Relaxed structures from a DFT study of these cases:
- the reaction HfH* + F* + H2(g) → HfH2* + HF(g) at a top Hf atom (originally bonded to already come out onto the surface, 6.3 Å from its site, and has 6 F) on fluorinated monoclinic HfO2(-111), with 18.3 F per nm²
- the reaction HfH2* + 2 F* → Hf vacancy + HfH2F2(g) at a top Hf atom (originally bonded to already come out onto the surface, 6.3 Å from its site, and has 6 F) on fluorinated monoclinic HfO2(-111), with 18.3 F per nm²
- the reaction Hf* + 4 F* → Hf vacancy + HfF4(g) at a top Hf atom (originally bonded to already come out onto the surface, 6.3 Å from its site, and has 6 F) on fluorinated monoclinic HfO2(-111), with 18.3 F per nm²
- the reaction Hf* + 4 F* + 2 H2(g) → Hf vacancy + HfH2F2(g) + 2 HF(g) at a top Hf atom (originally bonded to already come out onto the surface, 6.3 Å from its site, and has 6 F) on fluorinated monoclinic HfO2(-111), with 18.3 F per nm²
- the reaction HfH* + F* + SiH4(g) → HfH2* + SiH3F(g) at a top Hf atom (originally bonded to already come out onto the surface, 6.3 Å from its site, and has 6 F) on fluorinated monoclinic HfO2(-111), with 18.3 F per nm²
- the reaction Hf* + 4 F* + 2 SiH4(g) → Hf vacancy + HfH2F2(g) + 2 SiH3F(g) at a top Hf atom (originally bonded to already come out onto the surface, 6.3 Å from its site, and has 6 F) on fluorinated monoclinic HfO2(-111), with 18.3 F per nm²
- a top Hf atom (originally bonded to already come out onto the surface, 6.3 Å from its site, and has 6 F) carrying 1 H (the surface has 1 F fewer) on fluorinated monoclinic HfO2(-111), with 18.3 F per nm²
- a top Hf atom (originally bonded to already come out onto the surface, 6.3 Å from its site, and has 6 F) carrying 2 H (the surface has 2 F fewer) on fluorinated monoclinic HfO2(-111), with 18.3 F per nm²

They can include metastable forms and reference structures, such as a clean host or a free molecule. Learned potentials proposed many of the starting structures, and made any amorphous part.

A slab (F46H2Hf36O48), relaxed in r2SCAN+rVV10 with the first 48 atoms held:
132
Lattice="11.8704 0 0 -4.9449 11.0328 0 0 0 30" pbc="T T F"
F 9.338 1.95 6.002
F 3.736 5.632 6
F -1.868 9.308 6
F 6.496 1.331 6.55
F 0.893 5.012 6.549
F 7.156 8.689 6.55
F 2.478 2.904 6.79
F 8.741 6.584 6.793
F 3.136 10.257 6.793
F -0.059 2.375 6.91
F 6.208 6.051 6.912
F 0.603 9.726 6.913
F 7.902 3.656 7.112
F 2.297 7.333 7.113
F -3.308 11.009 7.113
F 10.588 0.273 7.436
F 4.982 3.952 7.436
F -0.624 7.63 7.437
O 4.238 0.622 7.831
Hf 9.644 2.478 7.787
O -1.368 4.301 7.831
Hf 4.039 6.155 7.787
O 4.898 7.978 7.832
Hf -1.566 9.832 7.787
Hf 6.326 0.195 8.047
Hf 0.721 3.875 8.045
Hf 6.986 7.552 8.046
Hf 3.796 2.488 8.232
Hf -1.809 6.166 8.234
Hf 4.457 9.844 8.233
F 8.348 0.873 8.5
F 2.743 4.551 8.499
F -2.862 8.229 8.502
Hf 0.484 0.349 8.714
Hf 6.749 4.027 8.713
Hf 1.143 7.705 8.713
F 1.806 2.053 8.871
O 5.873 2.157 8.941
F 8.072 5.729 8.873
O 0.267 5.835 8.941
F 2.467 9.407 8.875
O 6.533 9.512 8.942
O -0.677 2.062 9.205
O 5.588 5.74 9.205
O -0.017 9.419 9.206
O 8.494 3.226 9.455
O 2.889 6.904 9.455
O -2.716 10.583 9.456
O 3.809 2.911 10.167
O -1.798 6.598 10.18
O 4.475 10.262 10.174
O 6.603 0.187 10.471
O 0.999 3.893 10.487
O 7.268 7.564 10.509
O 0.213 0.247 10.822
O 6.473 3.93 10.814
O 0.877 7.607 10.818
Hf 5.511 1.961 11.077
Hf -0.124 5.664 11.114
Hf 6.173 9.329 11.101
O -1.402 4.099 11.249
O 4.217 0.413 11.263
Hf -0.289 2.321 11.304
Hf 5.979 5.992 11.312
O 4.867 7.778 11.28
Hf 0.363 9.659 11.292
O 9.64 1.678 11.544
Hf 8.525 3.463 11.496
O 4.019 5.36 11.546
Hf 2.93 7.15 11.502
O -1.587 9.045 11.523
Hf -2.68 10.834 11.523
Hf 8.348 0.123 11.716
Hf 2.737 3.792 11.701
Hf -2.844 7.48 11.754
O 1.75 1.86 11.991
O 8.037 5.521 11.988
O 2.426 9.201 12.002
O 7.242 1.884 12.309
O 1.625 5.593 12.366
O -3.957 9.262 12.377
O 4.435 2.839 12.62
O 5.089 10.218 12.644
O -1.149 6.554 12.674
O -0.226 2.654 13.348
O 6.013 6.256 13.352
O 0.377 9.842 13.354
O 2.675 0.114 13.589
O 8.897 3.671 13.559
O 3.242 7.351 13.627
F 0.138 0.106 13.93
O 2.404 3.616 13.852
F 6.437 3.729 13.867
O 8.602 7.271 13.908
O 3.023 10.974 13.869
Hf 1.477 1.777 14.12
Hf 7.765 5.396 14.082
Hf 2.125 9.114 14.092
F 5.51 1.207 14.333
F 6.135 8.587 14.32
F 0.795 7.362 14.362
F -0.097 5.032 14.498
Hf 4.48 3.249 14.551
Hf 2.049 5.584 14.621
Hf 5.073 10.668 14.578
Hf 7.569 1.961 14.728
Hf -1.295 6.945 14.699
Hf -3.727 9.287 14.767
O 9.636 1.528 14.929
O 4.089 5.127 14.922
O -1.671 8.893 14.928
Hf -1.433 3.384 15.017
Hf -0.769 10.67 15.033
Hf 4.881 6.986 15.073
H -2.396 5.371 15.17
F 3.263 1.859 15.41
F 3.907 9.16 15.361
F 0.334 2.243 15.708
H 8.348 3.446 15.75
F 6.627 5.791 15.695
F 1.042 9.628 15.705
F -3.002 10.858 15.844
F 2.822 6.984 15.948
F 5.879 2.908 15.969
F 6.394 10.248 16.015
F 1.703 4.626 16.219
F 7.467 0.875 16.276
F 8.008 8.151 16.27
F -0.668 6.702 16.474
F -1.307 3.854 16.838
F 5.257 7.536 16.831
F 4.38 0.094 16.851

A slab (F46H2Hf36O48), relaxed in r2SCAN+rVV10 with the first 48 atoms held:
132
Lattice="11.8704 0 0 -4.9449 11.0328 0 0 0 30" pbc="T T F"
F 9.338 1.95 6.002
F 3.736 5.632 6
F -1.868 9.308 6
F 6.496 1.331 6.55
F 0.893 5.012 6.549
F 7.156 8.689 6.55
F 2.478 2.904 6.79
F 8.741 6.584 6.793
F 3.136 10.257 6.793
F -0.059 2.375 6.91
F 6.208 6.051 6.912
F 0.603 9.726 6.913
F 7.902 3.656 7.112
F 2.297 7.333 7.113
F -3.308 11.009 7.113
F 10.588 0.273 7.436
F 4.982 3.952 7.436
F -0.624 7.63 7.437
O 4.238 0.622 7.831
Hf 9.644 2.478 7.787
O -1.368 4.301 7.831
Hf 4.039 6.155 7.787
O 4.898 7.978 7.832
Hf -1.566 9.832 7.787
Hf 6.326 0.195 8.047
Hf 0.721 3.875 8.045
Hf 6.986 7.552 8.046
Hf 3.796 2.488 8.232
Hf -1.809 6.166 8.234
Hf 4.457 9.844 8.233
F 8.348 0.873 8.5
F 2.743 4.551 8.499
F -2.862 8.229 8.502
Hf 0.484 0.349 8.714
Hf 6.749 4.027 8.713
Hf 1.143 7.705 8.713
F 1.806 2.053 8.871
O 5.873 2.157 8.941
F 8.072 5.729 8.873
O 0.267 5.835 8.941
F 2.467 9.407 8.875
O 6.533 9.512 8.942
O -0.677 2.062 9.205
O 5.588 5.74 9.205
O -0.017 9.419 9.206
O 8.494 3.226 9.455
O 2.889 6.904 9.455
O -2.716 10.583 9.456
O 3.812 2.913 10.172
O -1.793 6.594 10.173
O 4.473 10.27 10.172
O 6.602 0.199 10.478
O 0.996 3.881 10.481
O 7.263 7.561 10.478
O 0.214 0.252 10.818
O 6.475 3.929 10.815
O 0.871 7.604 10.817
Hf 5.504 1.97 11.088
Hf -0.104 5.648 11.094
Hf 6.167 9.327 11.087
O 4.213 0.419 11.271
Hf -0.288 2.311 11.3
O -1.398 4.097 11.274
Hf 5.969 5.992 11.289
O 4.868 7.776 11.263
Hf 0.37 9.666 11.298
O 9.632 1.683 11.538
Hf 8.526 3.465 11.508
O 4.024 5.36 11.535
Hf 2.923 7.145 11.513
O -1.576 9.041 11.539
Hf -2.679 10.83 11.519
Hf 8.345 0.127 11.719
Hf 2.738 3.804 11.72
Hf -2.862 7.49 11.717
O 1.775 1.85 11.989
O 8.023 5.538 11.975
O 2.421 9.202 11.988
O 7.245 1.896 12.325
O 1.634 5.577 12.339
O -3.964 9.259 12.337
O 4.435 2.861 12.644
O 5.097 10.209 12.637
O -1.176 6.535 12.65
O -0.239 2.559 13.335
O 5.991 6.244 13.346
O 0.397 9.909 13.354
O 2.648 0.052 13.617
O 8.869 3.728 13.604
O 3.3 7.392 13.611
O 2.378 3.624 13.864
F 6.436 3.743 13.916
O -3.236 7.301 13.865
O 3.031 10.963 13.859
F 0.171 0.057 13.952
F 0.821 7.399 13.969
Hf 1.482 1.772 14.098
Hf 7.741 5.457 14.06
Hf 2.146 9.112 14.086
F 5.501 1.226 14.344
F 6.163 8.568 14.327
F -0.115 4.894 14.354
Hf 4.467 3.275 14.58
Hf -1.173 6.953 14.595
Hf 5.103 10.623 14.572
Hf 7.563 1.928 14.748
Hf 1.923 5.572 14.758
Hf -3.684 9.267 14.77
O 9.64 1.473 14.883
Hf -1.456 3.305 15.023
O 4.015 5.144 14.974
Hf 4.848 6.977 15.043
O -1.595 8.832 14.97
Hf -0.747 10.661 15.039
F 3.26 1.839 15.393
F -2.37 5.457 15.383
F 3.91 9.163 15.381
F 0.332 2.196 15.7
F 6.612 5.798 15.686
F 1.012 9.503 15.697
H 8.474 3.244 15.855
F 2.711 7.051 15.917
F -2.892 10.749 15.92
F 5.871 2.909 15.996
F 6.435 10.22 16.019
F 0.129 6.558 16.051
F 7.439 0.804 16.265
F 1.747 4.452 16.268
F 8.031 8.113 16.259
F 4.516 0.159 16.823
H -1.299 3.676 16.796
F 5.174 7.49 16.827

A slab (F46H2Hf36O48), relaxed in r2SCAN+rVV10 with the first 48 atoms held:
132
Lattice="11.8704 0 0 -4.9449 11.0328 0 0 0 30" pbc="T T F"
F 9.338 1.95 6.002
F 3.736 5.632 6
F -1.868 9.308 6
F 6.496 1.331 6.55
F 0.893 5.012 6.549
F 7.156 8.689 6.55
F 2.478 2.904 6.79
F 8.741 6.584 6.793
F 3.136 10.257 6.793
F -0.059 2.375 6.91
F 6.208 6.051 6.912
F 0.603 9.726 6.913
F 7.902 3.656 7.112
F 2.297 7.333 7.113
F -3.308 11.009 7.113
F 10.588 0.273 7.436
F 4.982 3.952 7.436
F -0.624 7.63 7.437
O 4.238 0.622 7.831
Hf 9.644 2.478 7.787
O -1.368 4.301 7.831
Hf 4.039 6.155 7.787
O 4.898 7.978 7.832
Hf -1.566 9.832 7.787
Hf 6.326 0.195 8.047
Hf 0.721 3.875 8.045
Hf 6.986 7.552 8.046
Hf 3.796 2.488 8.232
Hf -1.809 6.166 8.234
Hf 4.457 9.844 8.233
F 8.348 0.873 8.5
F 2.743 4.551 8.499
F -2.862 8.229 8.502
Hf 0.484 0.349 8.714
Hf 6.749 4.027 8.713
Hf 1.143 7.705 8.713
F 1.806 2.053 8.871
O 5.873 2.157 8.941
F 8.072 5.729 8.873
O 0.267 5.835 8.941
F 2.467 9.407 8.875
O 6.533 9.512 8.942
O -0.677 2.062 9.205
O 5.588 5.74 9.205
O -0.017 9.419 9.206
O 8.494 3.226 9.455
O 2.889 6.904 9.455
O -2.716 10.583 9.456
O 3.81 2.912 10.166
O -1.8 6.596 10.18
O 4.475 10.265 10.175
O 6.604 0.188 10.471
O 0.998 3.89 10.481
O 7.269 7.563 10.512
O 0.212 0.247 10.821
O 6.475 3.932 10.814
O 0.878 7.609 10.817
Hf 5.51 1.962 11.078
Hf -0.123 5.666 11.112
Hf 6.171 9.329 11.103
O 4.217 0.413 11.261
Hf -0.285 2.319 11.293
O -1.4 4.1 11.255
Hf 5.983 5.99 11.32
O 4.87 7.778 11.282
Hf 0.362 9.659 11.292
Hf 8.523 3.469 11.497
O 4.023 5.36 11.548
Hf 2.933 7.149 11.501
O -1.588 9.043 11.524
Hf -2.679 10.832 11.522
O 9.643 1.682 11.552
Hf 8.346 0.129 11.716
Hf 2.737 3.792 11.699
Hf -2.848 7.477 11.761
O 1.755 1.857 11.99
O 8.037 5.519 12.003
O 2.428 9.204 12.004
O 7.239 1.89 12.31
O 1.632 5.592 12.353
O -3.96 9.263 12.38
O 4.432 2.84 12.618
O 5.081 10.222 12.649
O -1.15 6.559 12.669
O -0.202 2.662 13.335
O 6.018 6.249 13.361
O 0.379 9.845 13.353
O 2.678 0.114 13.586
O 8.887 3.674 13.563
O 3.256 7.354 13.621
F 0.133 0.114 13.928
O 2.402 3.616 13.851
F 6.425 3.721 13.894
O 8.601 7.269 13.916
O 3.012 10.988 13.875
Hf 1.486 1.77 14.126
Hf 7.77 5.389 14.114
Hf 2.128 9.107 14.091
F 5.51 1.196 14.312
F 0.804 7.368 14.288
F 6.132 8.589 14.318
Hf 4.465 3.259 14.549
F -0.072 5.034 14.454
Hf 2.042 5.589 14.622
Hf 5.071 10.678 14.581
Hf -1.278 6.944 14.691
Hf 7.531 1.93 14.762
Hf -3.732 9.279 14.77
Hf -1.419 3.381 14.935
O 4.081 5.134 14.93
O -1.679 8.891 14.926
O 9.612 1.532 14.975
Hf -0.77 10.66 15.026
Hf 4.88 6.989 15.069
H -2.345 5.385 15.155
F 3.258 1.856 15.407
F 3.905 9.173 15.358
F 0.313 2.243 15.702
F 6.614 5.811 15.708
F 1.032 9.605 15.701
F 8.269 3.55 15.827
F -3.012 10.864 15.835
F 2.793 7.009 15.933
F 5.811 2.854 15.988
F 6.39 10.246 16.014
F 1.714 4.618 16.216
F 7.421 0.829 16.291
F 8 8.155 16.28
F -0.528 6.778 16.431
H -1.202 4.053 16.605
F 4.381 0.09 16.842
F 5.23 7.548 16.831

A slab (F46H2Hf36O48), relaxed in r2SCAN+rVV10 with the first 48 atoms held:
132
Lattice="11.8704 0 0 -4.9449 11.0328 0 0 0 30" pbc="T T F"
F 9.338 1.95 6.002
F 3.736 5.632 6
F -1.868 9.308 6
F 6.496 1.331 6.55
F 0.893 5.012 6.549
F 7.156 8.689 6.55
F 2.478 2.904 6.79
F 8.741 6.584 6.793
F 3.136 10.257 6.793
F -0.059 2.375 6.91
F 6.208 6.051 6.912
F 0.603 9.726 6.913
F 7.902 3.656 7.112
F 2.297 7.333 7.113
F -3.308 11.009 7.113
F 10.588 0.273 7.436
F 4.982 3.952 7.436
F -0.624 7.63 7.437
O 4.238 0.622 7.831
Hf 9.644 2.478 7.787
O -1.368 4.301 7.831
Hf 4.039 6.155 7.787
O 4.898 7.978 7.832
Hf -1.566 9.832 7.787
Hf 6.326 0.195 8.047
Hf 0.721 3.875 8.045
Hf 6.986 7.552 8.046
Hf 3.796 2.488 8.232
Hf -1.809 6.166 8.234
Hf 4.457 9.844 8.233
F 8.348 0.873 8.5
F 2.743 4.551 8.499
F -2.862 8.229 8.502
Hf 0.484 0.349 8.714
Hf 6.749 4.027 8.713
Hf 1.143 7.705 8.713
F 1.806 2.053 8.871
O 5.873 2.157 8.941
F 8.072 5.729 8.873
O 0.267 5.835 8.941
F 2.467 9.407 8.875
O 6.533 9.512 8.942
O -0.677 2.062 9.205
O 5.588 5.74 9.205
O -0.017 9.419 9.206
O 8.494 3.226 9.455
O 2.889 6.904 9.455
O -2.716 10.583 9.456
O 3.81 2.912 10.166
O -1.8 6.596 10.18
O 4.475 10.265 10.175
O 6.604 0.189 10.471
O 0.998 3.89 10.481
O 7.269 7.563 10.512
O 0.212 0.247 10.821
O 6.475 3.932 10.814
O 0.878 7.609 10.817
Hf 5.51 1.962 11.078
Hf -0.124 5.666 11.112
Hf 6.171 9.329 11.103
O 4.217 0.413 11.26
Hf -0.284 2.319 11.292
O -1.4 4.1 11.255
Hf 5.983 5.99 11.321
O 4.87 7.778 11.282
Hf 0.362 9.659 11.292
Hf 8.524 3.469 11.496
O 4.023 5.359 11.548
Hf 2.933 7.149 11.501
O -1.588 9.044 11.524
Hf -2.679 10.832 11.522
O 9.643 1.682 11.552
Hf 8.346 0.129 11.716
Hf 2.737 3.792 11.699
Hf -2.848 7.476 11.761
O 1.755 1.857 11.99
O 8.037 5.519 12.004
O 2.428 9.204 12.004
O 7.24 1.89 12.311
O 1.632 5.591 12.353
O -3.96 9.264 12.38
O 4.432 2.84 12.618
O 5.082 10.222 12.649
O -1.15 6.559 12.67
O -0.201 2.663 13.335
O 6.019 6.25 13.361
O 0.379 9.844 13.352
O 2.678 0.113 13.586
O 8.888 3.675 13.562
O 3.257 7.355 13.621
F 0.133 0.115 13.927
O 2.402 3.616 13.851
F 6.425 3.721 13.894
O 8.601 7.27 13.915
O 3.012 10.987 13.875
Hf 1.487 1.77 14.126
Hf 7.77 5.39 14.115
Hf 2.128 9.107 14.091
F 5.51 1.196 14.312
F 0.805 7.367 14.287
F 6.131 8.591 14.318
Hf 4.465 3.259 14.549
F -0.071 5.036 14.456
Hf 2.042 5.589 14.622
Hf 5.071 10.677 14.582
Hf -1.278 6.943 14.692
Hf 7.531 1.93 14.761
Hf -3.731 9.279 14.768
Hf -1.42 3.379 14.933
O 4.081 5.134 14.93
O -1.68 8.891 14.925
O 9.611 1.531 14.976
Hf -0.77 10.66 15.027
Hf 4.88 6.989 15.069
H -2.346 5.387 15.163
F 3.259 1.856 15.407
F 3.904 9.173 15.358
F 0.312 2.243 15.702
F 6.614 5.81 15.708
F 1.032 9.604 15.7
F 8.268 3.548 15.826
F -3.013 10.864 15.834
F 2.794 7.008 15.933
F 5.81 2.854 15.988
F 6.389 10.249 16.015
F 1.715 4.618 16.216
F 7.419 0.827 16.29
F 7.998 8.155 16.278
F -0.525 6.785 16.431
H -1.203 4.059 16.601
F 4.381 0.09 16.843
F 5.23 7.548 16.832

A slab (F46H2Hf36O48), relaxed in r2SCAN+rVV10 with the first 48 atoms held:
132
Lattice="11.8704 0 0 -4.9449 11.0328 0 0 0 30" pbc="T T F"
F 9.338 1.95 6.002
F 3.736 5.632 6
F -1.868 9.308 6
F 6.496 1.331 6.55
F 0.893 5.012 6.549
F 7.156 8.689 6.55
F 2.478 2.904 6.79
F 8.741 6.584 6.793
F 3.136 10.257 6.793
F -0.059 2.375 6.91
F 6.208 6.051 6.912
F 0.603 9.726 6.913
F 7.902 3.656 7.112
F 2.297 7.333 7.113
F -3.308 11.009 7.113
F 10.588 0.273 7.436
F 4.982 3.952 7.436
F -0.624 7.63 7.437
O 4.238 0.622 7.831
Hf 9.644 2.478 7.787
O -1.368 4.301 7.831
Hf 4.039 6.155 7.787
O 4.898 7.978 7.832
Hf -1.566 9.832 7.787
Hf 6.326 0.195 8.047
Hf 0.721 3.875 8.045
Hf 6.986 7.552 8.046
Hf 3.796 2.488 8.232
Hf -1.809 6.166 8.234
Hf 4.457 9.844 8.233
F 8.348 0.873 8.5
F 2.743 4.551 8.499
F -2.862 8.229 8.502
Hf 0.484 0.349 8.714
Hf 6.749 4.027 8.713
Hf 1.143 7.705 8.713
F 1.806 2.053 8.871
O 5.873 2.157 8.941
F 8.072 5.729 8.873
O 0.267 5.835 8.941
F 2.467 9.407 8.875
O 6.533 9.512 8.942
O -0.677 2.062 9.205
O 5.588 5.74 9.205
O -0.017 9.419 9.206
O 8.494 3.226 9.455
O 2.889 6.904 9.455
O -2.716 10.583 9.456
O 3.785 2.906 10.205
O -1.783 6.593 10.166
O 4.485 10.299 10.156
O 6.581 0.22 10.484
O 1.016 3.843 10.525
O 7.277 7.549 10.467
O 0.224 0.274 10.792
O 6.479 3.936 10.821
O 0.869 7.62 10.814
Hf 5.459 2.006 11.135
Hf -0.066 5.649 11.108
Hf 6.142 9.316 11.073
Hf -0.284 2.308 11.237
O 4.877 7.764 11.174
O 4.191 0.419 11.299
O -1.379 4.092 11.271
Hf 5.979 5.99 11.302
Hf 0.384 9.672 11.3
Hf 8.542 3.506 11.51
Hf 2.933 7.145 11.521
Hf -2.675 10.837 11.481
O 9.651 1.695 11.573
O 4.051 5.348 11.569
O -1.573 9.055 11.591
Hf 8.35 0.122 11.687
Hf -2.857 7.456 11.699
Hf 2.772 3.806 11.846
O 8.033 5.539 12.005
O 2.424 9.23 11.961
O 1.744 1.81 12.105
O 7.226 1.914 12.325
O 1.673 5.599 12.283
O -3.975 9.279 12.262
O -1.179 6.531 12.617
O 5.107 10.171 12.628
O 4.441 2.81 12.749
F -0.243 2.62 13.307
O 0.509 10.037 13.35
O 6 6.302 13.35
O 3.478 7.579 13.514
O 8.735 3.642 13.581
O 8.066 0.033 13.808
O -2.329 10.941 13.755
O -3.244 7.345 13.851
F 0.835 7.496 13.945
O 2.303 3.635 13.997
Hf 7.669 5.366 14.123
Hf 2.231 9.108 14.091
O 0.174 0.095 14.17
Hf 1.422 1.69 14.175
F -0.05 5.006 14.3
Hf -3.543 9.339 14.422
Hf 7.735 2.1 14.453
O 6.424 3.742 14.507
H 9.869 1.697 14.55
Hf -1.185 6.865 14.573
Hf 5.134 10.766 14.565
F 6.235 8.76 14.658
F 5.742 1.299 14.834
Hf 4.464 3.375 14.811
O -1.503 8.825 14.936
O 3.926 5.281 14.997
Hf 1.795 5.496 15.033
Hf 4.843 7.062 15.029
Hf -0.604 10.65 15.013
F 3.241 1.634 15.286
F 9.369 5.573 15.407
F 3.953 9.277 15.39
F 6.715 6.209 15.718
F 2.564 7.284 15.732
F 1.184 9.731 15.733
F 0.312 2.208 15.832
H 8.523 0.93 15.923
F 8.474 3.185 16.136
F 0.149 6.557 16.085
F -3.712 9.674 16.283
F 10.745 0.202 16.464
F 1.821 4.454 16.58
Hf 10.187 2.222 16.725
F 4.818 3.096 16.658
F 4.906 7.438 16.887
F -0.897 10.784 16.872
F -1.038 3.94 17.162
F 9.723 1.715 18.456

A slab (F46H2Hf36O48), relaxed in r2SCAN+rVV10 with the first 48 atoms held:
132
Lattice="11.8704 0 0 -4.9449 11.0328 0 0 0 30" pbc="T T F"
F 9.338 1.95 6.002
F 3.736 5.632 6
F -1.868 9.308 6
F 6.496 1.331 6.55
F 0.893 5.012 6.549
F 7.156 8.689 6.55
F 2.478 2.904 6.79
F 8.741 6.584 6.793
F 3.136 10.257 6.793
F -0.059 2.375 6.91
F 6.208 6.051 6.912
F 0.603 9.726 6.913
F 7.902 3.656 7.112
F 2.297 7.333 7.113
F -3.308 11.009 7.113
F 10.588 0.273 7.436
F 4.982 3.952 7.436
F -0.624 7.63 7.437
O 4.238 0.622 7.831
Hf 9.644 2.478 7.787
O -1.368 4.301 7.831
Hf 4.039 6.155 7.787
O 4.898 7.978 7.832
Hf -1.566 9.832 7.787
Hf 6.326 0.195 8.047
Hf 0.721 3.875 8.045
Hf 6.986 7.552 8.046
Hf 3.796 2.488 8.232
Hf -1.809 6.166 8.234
Hf 4.457 9.844 8.233
F 8.348 0.873 8.5
F 2.743 4.551 8.499
F -2.862 8.229 8.502
Hf 0.484 0.349 8.714
Hf 6.749 4.027 8.713
Hf 1.143 7.705 8.713
F 1.806 2.053 8.871
O 5.873 2.157 8.941
F 8.072 5.729 8.873
O 0.267 5.835 8.941
F 2.467 9.407 8.875
O 6.533 9.512 8.942
O -0.677 2.062 9.205
O 5.588 5.74 9.205
O -0.017 9.419 9.206
O 8.494 3.226 9.455
O 2.889 6.904 9.455
O -2.716 10.583 9.456
O 3.784 2.9 10.208
O -1.778 6.597 10.162
O 4.479 10.303 10.157
O 6.585 0.217 10.49
O 1.016 3.839 10.527
O 7.274 7.553 10.451
O 0.224 0.273 10.791
O 6.476 3.932 10.823
O 0.873 7.619 10.817
Hf 5.464 2.005 11.14
Hf -0.065 5.645 11.109
Hf 6.148 9.309 11.051
Hf -0.284 2.305 11.235
O 4.876 7.762 11.177
O 4.194 0.418 11.306
O -1.383 4.091 11.266
Hf 5.972 5.989 11.296
Hf 0.386 9.671 11.305
Hf 8.539 3.505 11.513
Hf 2.931 7.142 11.526
Hf -2.673 10.839 11.483
O 9.653 1.694 11.589
O 4.043 5.345 11.56
O -1.571 9.055 11.598
Hf 8.345 0.121 11.711
Hf -2.857 7.455 11.687
Hf 2.772 3.799 11.851
O 8.02 5.558 11.986
O 2.425 9.233 11.976
O 1.752 1.798 12.114
O 7.226 1.901 12.334
O 1.67 5.593 12.288
O -3.976 9.277 12.258
O -1.183 6.526 12.613
O 5.113 10.157 12.604
O 4.451 2.824 12.759
F -0.195 2.663 13.288
O 5.97 6.273 13.351
O 0.51 10.033 13.359
O 3.471 7.576 13.522
O 8.682 3.69 13.564
O -3.245 7.34 13.837
O -2.32 10.94 13.766
O 8.092 0.009 13.875
O 2.3 3.625 14.008
F 0.825 7.488 13.952
Hf 7.653 5.387 14.117
Hf 2.225 9.106 14.107
O 0.191 0.063 14.185
Hf 1.409 1.694 14.197
F -0.064 5.002 14.299
Hf -3.515 9.323 14.415
F 9.877 1.684 14.54
Hf 7.701 2.148 14.503
Hf 5.186 10.65 14.531
O 6.415 3.757 14.605
Hf -1.193 6.852 14.571
F 6.229 8.727 14.615
F 5.698 1.314 14.827
Hf 4.441 3.362 14.833
O -1.502 8.815 14.938
O 3.902 5.269 15.012
Hf 1.774 5.485 15.045
Hf 4.821 7.038 15.049
Hf -0.604 10.649 15.02
F 3.214 1.629 15.313
F 9.342 5.59 15.417
F 3.972 9.224 15.408
F 6.714 6.25 15.717
F 2.543 7.273 15.741
F 1.175 9.729 15.748
F 0.262 2.163 15.839
H 8.582 3.217 15.936
H 8.244 1.204 16.137
F 0.134 6.545 16.091
F -3.781 9.589 16.276
F 10.552 0.183 16.479
F 1.786 4.43 16.583
Hf 10.07 2.243 16.717
F 4.752 3.1 16.69
F 4.875 7.383 16.913
F -0.944 10.757 16.873
F -1.151 3.981 17.075
F 9.554 1.857 18.465
